Relaxed structures: Ga2O3

Films of Ga2O3 with (010) faces were cut to different thicknesses. Each has the bulk's composition, and bare surfaces. The in-plane lattice was held at the bulk's, and all atoms relaxed.

Ga2O3 (Pbcn), relaxed in r2SCAN+D3(BJ)-ATM:
{"group": "Pbcn", "cell": {"a": 7.336, "b": 4.988, "c": 5.101}, "sites": [["Ga", "8d", 0.1139, 0.2473, 0.0287], ["O", "4c", 0, 0.0476, 0.75], ["O", "8d", 0.1537, 0.3924, 0.3971]]}

The (010) surface of Ga2O3 (Pbcn), 5.0 Å film, relaxed in HSE06:
20
Lattice="5.1053 0 0 0 7.3491 0 0 0 17.5452" pbc="T T F"
O 1.276 3.675 6.693
O 1.949 1.066 6.881
O 0.604 6.283 6.881
Ga 0.217 0.785 7.555
Ga 2.498 2.724 7.595
Ga 0.055 4.625 7.595
Ga 2.335 6.564 7.555
O 4.39 2.487 8.027
O 3.268 4.863 8.027
O 3.829 0 8.403
O 1.276 0 9.143
O 1.837 2.487 9.518
O 0.715 4.863 9.518
Ga 2.77 0.785 9.99
Ga 5.051 2.724 9.951
Ga 2.607 4.625 9.951
Ga 4.888 6.564 9.99
O 4.501 1.066 10.664
O 3.157 6.283 10.664
O 3.829 3.675 10.852

The (010) surface of Ga2O3 (Pbcn), 5.0 Å film, relaxed in PBEsol:
20
Lattice="5.1217 0 0 0 7.3559 0 0 0 17.5452" pbc="T T F"
O 1.28 3.678 6.661
O 1.962 1.069 6.865
O 0.599 6.287 6.865
Ga 0.222 0.793 7.551
Ga 2.504 2.738 7.593
Ga 0.057 4.618 7.593
Ga 2.339 6.563 7.551
O 4.411 2.504 8.018
O 3.272 4.851 8.018
O 3.841 0 8.405
O 1.28 0 9.14
O 1.85 2.504 9.527
O 0.711 4.851 9.527
Ga 2.783 0.793 9.994
Ga 5.064 2.738 9.952
Ga 2.618 4.618 9.952
Ga 4.899 6.563 9.994
O 4.523 1.069 10.68
O 3.16 6.287 10.68
O 3.841 3.678 10.884

The (010) surface of Ga2O3 (Pbcn), 5.0 Å film, relaxed in r2SCAN:
20
Lattice="5.1103 0 0 0 7.3498 0 0 0 17.5452" pbc="T T F"
O 1.278 3.675 6.681
O 1.955 1.069 6.878
O 0.6 6.281 6.878
Ga 0.217 0.787 7.552
Ga 2.503 2.732 7.592
Ga 0.052 4.618 7.592
Ga 2.338 6.563 7.552
O 4.399 2.494 8.025
O 3.267 4.856 8.025
O 3.833 0 8.404
O 1.278 0 9.141
O 1.844 2.494 9.52
O 0.711 4.856 9.52
Ga 2.772 0.787 9.994
Ga 5.058 2.732 9.953
Ga 2.607 4.618 9.953
Ga 4.893 6.563 9.994
O 4.51 1.069 10.667
O 3.156 6.281 10.667
O 3.833 3.675 10.864

The (010) surface of Ga2O3 (Pbcn), 5.0 Å film, relaxed in r2SCAN+D3(BJ)-ATM:
20
Lattice="5.1013 0 0 0 7.3359 0 0 0 17.5452" pbc="T T F"
O 1.275 3.668 6.675
O 1.955 1.067 6.877
O 0.596 6.269 6.877
Ga 0.217 0.786 7.552
Ga 2.501 2.73 7.59
Ga 0.05 4.606 7.59
Ga 2.333 6.55 7.552
O 4.394 2.492 8.027
O 3.258 4.844 8.027
O 3.826 0 8.407
O 1.275 0 9.138
O 1.844 2.492 9.518
O 0.707 4.844 9.518
Ga 2.768 0.786 9.993
Ga 5.051 2.73 9.955
Ga 2.6 4.606 9.955
Ga 4.884 6.55 9.993
O 4.506 1.067 10.668
O 3.146 6.269 10.668
O 3.826 3.668 10.87

The (010) surface of Ga2O3 (Pbcn), 7.5 Å film, relaxed in HSE06:
30
Lattice="5.1053 0 0 0 7.3491 0 0 0 20.0517" pbc="T T F"
O 1.276 3.675 6.563
O 1.967 1.034 6.902
O 0.586 6.315 6.902
Ga 2.516 2.734 7.479
Ga 0.036 4.615 7.479
Ga 0.202 0.757 7.617
Ga 2.351 6.592 7.617
O 4.445 2.492 8.029
O 3.213 4.857 8.029
O 3.829 0 8.562
O 1.276 0 9.205
O 1.961 2.532 9.335
O 0.592 4.817 9.335
Ga 0.128 2.825 9.934
Ga 2.424 4.524 9.934
Ga 2.681 0.849 10.118
Ga 4.977 6.5 10.118
O 4.513 1.143 10.717
O 3.145 6.207 10.717
O 3.829 3.675 10.847
O 1.276 3.675 11.489
O 1.893 1.183 12.023
O 0.66 6.166 12.023
Ga 2.754 2.917 12.435
Ga 4.904 4.432 12.435
Ga 5.069 0.94 12.572
Ga 2.589 6.409 12.572
O 4.52 2.641 13.15
O 3.138 4.708 13.15
O 3.829 0 13.489

The (010) surface of Ga2O3 (Pbcn), 7.5 Å film, relaxed in PBEsol:
30
Lattice="5.1217 0 0 0 7.3559 0 0 0 20.0517" pbc="T T F"
O 1.28 3.678 6.526
O 1.977 1.039 6.877
O 0.583 6.317 6.877
Ga 2.522 2.75 7.473
Ga 0.038 4.606 7.473
Ga 0.206 0.765 7.602
Ga 2.355 6.591 7.602
O 4.465 2.509 8.019
O 3.218 4.846 8.019
O 3.841 0 8.555
O 1.28 0 9.191
O 1.972 2.541 9.337
O 0.589 4.815 9.337
Ga 0.129 2.825 9.937
Ga 2.432 4.53 9.937
Ga 2.689 0.853 10.115
Ga 4.993 6.503 10.115
O 4.533 1.137 10.714
O 3.15 6.219 10.714
O 3.841 3.678 10.861
O 1.28 3.678 11.497
O 1.904 1.168 12.032
O 0.657 6.187 12.032
Ga 2.766 2.913 12.45
Ga 4.916 4.443 12.45
Ga 5.083 0.928 12.579
Ga 2.599 6.428 12.579
O 4.538 2.639 13.175
O 3.144 4.717 13.175
O 3.841 0 13.526

The (010) surface of Ga2O3 (Pbcn), 7.5 Å film, relaxed in r2SCAN:
30
Lattice="5.1103 0 0 0 7.3498 0 0 0 20.0517" pbc="T T F"
O 1.278 3.675 6.553
O 1.973 1.038 6.895
O 0.582 6.312 6.895
Ga 2.521 2.742 7.478
Ga 0.034 4.608 7.478
Ga 0.202 0.759 7.609
Ga 2.353 6.59 7.609
O 4.453 2.498 8.028
O 3.213 4.851 8.028
O 3.833 0 8.558
O 1.278 0 9.199
O 1.965 2.535 9.335
O 0.59 4.815 9.335
Ga 0.129 2.825 9.937
Ga 2.426 4.524 9.937
Ga 2.684 0.85 10.115
Ga 4.981 6.5 10.115
O 4.521 1.14 10.717
O 3.145 6.21 10.717
O 3.833 3.675 10.852
O 1.278 3.675 11.493
O 1.898 1.177 12.023
O 0.657 6.173 12.023
Ga 2.757 2.916 12.442
Ga 4.908 4.434 12.442
Ga 5.077 0.933 12.574
Ga 2.589 6.417 12.574
O 4.528 2.637 13.156
O 3.138 4.712 13.156
O 3.833 0 13.499

The (010) surface of Ga2O3 (Pbcn), 7.5 Å film, relaxed in r2SCAN+D3(BJ)-ATM:
30
Lattice="5.1013 0 0 0 7.3359 0 0 0 20.0517" pbc="T T F"
O 1.275 3.668 6.551
O 1.973 1.035 6.896
O 0.578 6.301 6.896
Ga 2.519 2.739 7.479
Ga 0.032 4.596 7.479
Ga 0.202 0.759 7.611
Ga 2.349 6.576 7.611
O 4.447 2.495 8.031
O 3.205 4.84 8.031
O 3.826 0 8.562
O 1.275 0 9.198
O 1.964 2.53 9.335
O 0.587 4.806 9.335
Ga 0.13 2.82 9.939
Ga 2.42 4.516 9.939
Ga 2.681 0.848 10.113
Ga 4.971 6.488 10.113
O 4.514 1.138 10.716
O 3.138 6.198 10.716
O 3.826 3.668 10.853
O 1.275 3.668 11.49
O 1.896 1.172 12.021
O 0.654 6.163 12.021
Ga 2.753 2.908 12.441
Ga 4.899 4.427 12.441
Ga 5.069 0.928 12.572
Ga 2.583 6.407 12.572
O 4.524 2.633 13.156
O 3.128 4.703 13.156
O 3.826 0 13.5

The (010) surface of Ga2O3 (Pbcn), 10.0 Å film, relaxed in HSE06:
40
Lattice="5.1053 0 0 0 7.3491 0 0 0 22.5583" pbc="T T F"
O 1.276 3.675 6.542
O 1.986 1.036 6.903
O 0.567 6.313 6.903
Ga 2.517 2.751 7.474
Ga 0.036 4.599 7.474
Ga 0.216 0.772 7.622
Ga 2.336 6.577 7.622
O 4.443 2.494 8.038
O 3.215 4.855 8.038
O 3.829 0 8.58
O 1.276 0 9.168
O 1.968 2.573 9.341
O 0.584 4.776 9.341
Ga 0.113 2.862 9.987
Ga 2.44 4.488 9.987
Ga 2.714 0.877 10.051
Ga 4.944 6.472 10.051
O 4.566 1.165 10.724
O 3.092 6.185 10.724
O 3.829 3.675 10.978
O 1.276 3.675 11.58
O 2.013 1.165 11.834
O 0.54 6.185 11.834
Ga 0.162 0.877 12.508
Ga 2.391 6.472 12.508
Ga 2.665 2.862 12.571
Ga 4.992 4.488 12.571
O 4.521 2.573 13.217
O 3.137 4.776 13.217
O 3.829 0 13.39
O 1.276 0 13.978
O 1.89 2.494 14.521
O 0.663 4.855 14.521
Ga 2.769 0.772 14.936
Ga 4.889 6.577 14.936
Ga 5.069 2.751 15.084
Ga 2.588 4.599 15.084
O 4.538 1.036 15.655
O 3.12 6.313 15.655
O 3.829 3.675 16.016

The (010) surface of Ga2O3 (Pbcn), 10.0 Å film, relaxed in PBEsol:
40
Lattice="5.1217 0 0 0 7.3559 0 0 0 22.5583" pbc="T T F"
O 1.28 3.678 6.504
O 1.994 1.04 6.874
O 0.567 6.316 6.874
Ga 2.523 2.766 7.465
Ga 0.038 4.59 7.465
Ga 0.221 0.779 7.604
Ga 2.34 6.577 7.604
O 4.462 2.509 8.026
O 3.221 4.847 8.026
O 3.841 0 8.564
O 1.28 0 9.153
O 1.979 2.578 9.337
O 0.582 4.777 9.337
Ga 2.723 0.877 10.044
Ga 0.113 2.859 9.983
Ga 2.448 4.497 9.983
Ga 4.96 6.479 10.044
O 4.583 1.156 10.718
O 3.1 6.2 10.718
O 3.841 3.678 10.986
O 1.28 3.678 11.573
O 2.022 1.156 11.84
O 0.539 6.2 11.84
Ga 0.162 0.877 12.515
Ga 2.399 6.479 12.515
Ga 2.674 2.859 12.575
Ga 5.009 4.497 12.575
O 4.54 2.578 13.222
O 3.142 4.777 13.222
O 3.841 0 13.406
O 1.28 0 13.995
O 1.901 2.509 14.533
O 0.66 4.847 14.533
Ga 2.782 0.779 14.954
Ga 4.9 6.577 14.954
Ga 5.083 2.766 15.093
Ga 2.599 4.59 15.093
O 4.554 1.04 15.684
O 3.128 6.316 15.684
O 3.841 3.678 16.054

The (010) surface of Ga2O3 (Pbcn), 10.0 Å film, relaxed in r2SCAN:
40
Lattice="5.1103 0 0 0 7.3498 0 0 0 22.5583" pbc="T T F"
O 1.278 3.675 6.533
O 1.989 1.039 6.896
O 0.566 6.311 6.896
Ga 2.521 2.758 7.472
Ga 0.034 4.591 7.472
Ga 0.216 0.773 7.614
Ga 2.339 6.577 7.614
O 4.45 2.498 8.037
O 3.216 4.852 8.037
O 3.833 0 8.575
O 1.278 0 9.166
O 1.973 2.572 9.34
O 0.582 4.778 9.34
Ga 2.718 0.876 10.049
Ga 0.114 2.861 9.986
Ga 2.441 4.489 9.986
Ga 4.948 6.474 10.049
O 4.572 1.162 10.723
O 3.093 6.187 10.723
O 3.833 3.675 10.981
O 1.278 3.675 11.577
O 2.017 1.162 11.835
O 0.538 6.187 11.835
Ga 0.163 0.876 12.509
Ga 2.393 6.474 12.509
Ga 2.669 2.861 12.572
Ga 4.997 4.489 12.572
O 4.528 2.572 13.218
O 3.137 4.778 13.218
O 3.833 0 13.392
O 1.278 0 13.983
O 1.895 2.498 14.521
O 0.661 4.852 14.521
Ga 2.771 0.773 14.944
Ga 4.894 6.577 14.944
Ga 5.076 2.758 15.087
Ga 2.589 4.591 15.087
O 4.544 1.039 15.663
O 3.121 6.311 15.663
O 3.833 3.675 16.025

The (010) surface of Ga2O3 (Pbcn), 10.0 Å film, relaxed in r2SCAN+D3(BJ)-ATM:
40
Lattice="5.1013 0 0 0 7.3359 0 0 0 22.5583" pbc="T T F"
O 1.275 3.668 6.537
O 1.99 1.037 6.901
O 0.561 6.299 6.901
Ga 2.519 2.754 7.477
Ga 0.032 4.582 7.477
Ga 0.216 0.773 7.619
Ga 2.334 6.562 7.619
O 4.444 2.496 8.041
O 3.208 4.839 8.041
O 3.826 0 8.579
O 1.275 0 9.166
O 1.97 2.568 9.341
O 0.58 4.768 9.341
Ga 0.115 2.855 9.989
Ga 2.436 4.481 9.989
Ga 2.712 0.875 10.05
Ga 4.939 6.461 10.05
O 4.564 1.16 10.724
O 3.088 6.176 10.724
O 3.826 3.668 10.983
O 1.275 3.668 11.575
O 2.013 1.16 11.835
O 0.537 6.176 11.835
Ga 0.162 0.875 12.508
Ga 2.389 6.461 12.508
Ga 2.665 2.855 12.57
Ga 4.987 4.481 12.57
O 4.521 2.568 13.217
O 3.131 4.768 13.217
O 3.826 0 13.392
O 1.275 0 13.979
O 1.893 2.496 14.517
O 0.657 4.839 14.517
Ga 2.767 0.773 14.939
Ga 4.885 6.562 14.939
Ga 5.069 2.754 15.081
Ga 2.583 4.582 15.081
O 4.54 1.037 15.657
O 3.112 6.299 15.657
O 3.826 3.668 16.021
